Relaxed crystal structures

Cu3Al5As2Se6 (I-43m), relaxed in r2SCAN+rVV10:
{"group": "I-43m", "cell": {"a": 11.157}, "sites": [["Cu", "12d", 0.25, 0.5, 0], ["Al", "12e", 0.2505, 0, 0], ["Al", "8c", 0.2562, 0.2562, 0.2562], ["As", "8c", 0.1288, 0.1288, 0.1288], ["Se", "24g", 0.3767, 0.3767, 0.1236]]}

Cu3In5As2Se6 (I-43m), relaxed in r2SCAN+rVV10:
{"group": "I-43m", "cell": {"a": 11.721}, "sites": [["Cu", "12d", 0.25, 0.5, 0], ["In", "12e", 0.2583, 0, 0], ["In", "8c", 0.2562, 0.2562, 0.2562], ["As", "8c", 0.1282, 0.1282, 0.1282], ["Se", "24g", 0.3747, 0.3747, 0.1075]]}

Cu6SnWSe8 (F-43m), relaxed in r2SCAN+rVV10:
{"group": "F-43m", "cell": {"a": 11.221}, "sites": [["W", "4a", 0, 0, 0], ["Sn", "4d", 0.75, 0.75, 0.75], ["Cu", "24f", 0.2465, 0, 0], ["Se", "16e", 0.1235, 0.1235, 0.1235], ["Se", "16e", 0.6181, 0.6181, 0.6181]]}

Cu2CdSiSe4 (P-42m), relaxed in r2SCAN+rVV10:
{"group": "P-42m", "cell": {"a": 5.659, "c": 5.542}, "sites": [["Si", "1a", 0, 0, 0], ["Cd", "1d", 0.5, 0.5, 0], ["Cu", "2f", 0.5, 0, 0.5], ["Se", "4n", 0.2278, 0.2278, 0.2583]]}

SrLaCuSe3 (Pnma), relaxed in r2SCAN+rVV10:
{"group": "Pnma", "cell": {"a": 8.477, "b": 4.258, "c": 16.512}, "sites": [["Sr", "4c", 0.0918, 0.25, 0.786], ["La", "4c", 0.2578, 0.25, 0.0416], ["Cu", "4c", 0.124, 0.25, 0.3663], ["Se", "4c", 0.0064, 0.25, 0.5983], ["Se", "4c", 0.1778, 0.25, 0.2198], ["Se", "4c", 0.3781, 0.25, 0.4358]]}

SrLaCuSe3 (Pnma), relaxed in r2SCAN:
{"group": "Pnma", "cell": {"a": 11.704, "b": 4.282, "c": 12.101}, "sites": [["Sr", "4c", 0.1844, 0.25, 0.0045], ["La", "4c", 0.0131, 0.25, 0.6845], ["Cu", "4c", 0.2573, 0.25, 0.2887], ["Se", "4c", 0.1151, 0.25, 0.4406], ["Se", "4c", 0.2776, 0.25, 0.694], ["Se", "4c", 0.4504, 0.25, 0.3614]]}

Cu3Al5As2Se6 (I213), relaxed in r2SCAN+rVV10:
{"group": "I2_13", "cell": {"a": 11.155}, "sites": [["Cu", "12b", 0.7597, 0, 0.25], ["Al", "12b", 0.2576, 0, 0.25], ["Al", "8a", 1.0007, 1.0007, 1.0007], ["As", "8a", 0.1279, 0.1279, 0.1279], ["Se", "24c", 0.1195, 0.8737, 0.8727]]}

LaCu2AlSe4 (P3121), relaxed in r2SCAN:
{"group": "P3_121", "cell": {"a": 6.377, "c": 15.833}, "sites": [["La", "3a", 0.4656, 0, "1/3"], ["Al", "3b", 0.2937, 0, "5/6"], ["Cu", "6c", 0.9246, 0.354, 0.9141], ["Se", "6c", 0.2336, 0.3383, 0.8358], ["Se", "6c", 0.5386, 0.0176, 0.9483]]}

SrCu2SiSe4 (P3121), relaxed in r2SCAN+rVV10:
{"group": "P3_121", "cell": {"a": 6.338, "c": 15.818}, "sites": [["Sr", "3a", 0.4637, 0, "1/3"], ["Si", "3b", 0.2828, 0, "5/6"], ["Cu", "6c", 0.921, 0.3424, 0.9122], ["Se", "6c", 0.2288, 0.3295, 0.8281], ["Se", "6c", 0.5177, 0.0239, 0.9459]]}

SrCu2GeSe4 (P3121), relaxed in r2SCAN+rVV10:
{"group": "P3_121", "cell": {"a": 6.41, "c": 15.958}, "sites": [["Sr", "3a", 0.4613, 0, "1/3"], ["Ge", "3b", 0.2852, 0, "5/6"], ["Cu", "6c", 0.9194, 0.3489, 0.9121], ["Se", "6c", 0.228, 0.3388, 0.8304], ["Se", "6c", 0.5299, 0.0279, 0.9489]]}

BaCu2SnSe4 (P3121), relaxed in r2SCAN+rVV10:
{"group": "P3_121", "cell": {"a": 6.64, "c": 16.435}, "sites": [["Ba", "3a", 0.446, 0, "1/3"], ["Sn", "3b", 0.2912, 0, "5/6"], ["Cu", "6c", 0.9262, 0.3662, 0.9121], ["Se", "6c", 0.2266, 0.3494, 0.8337], ["Se", "6c", 0.5552, 0.0474, 0.9537]]}
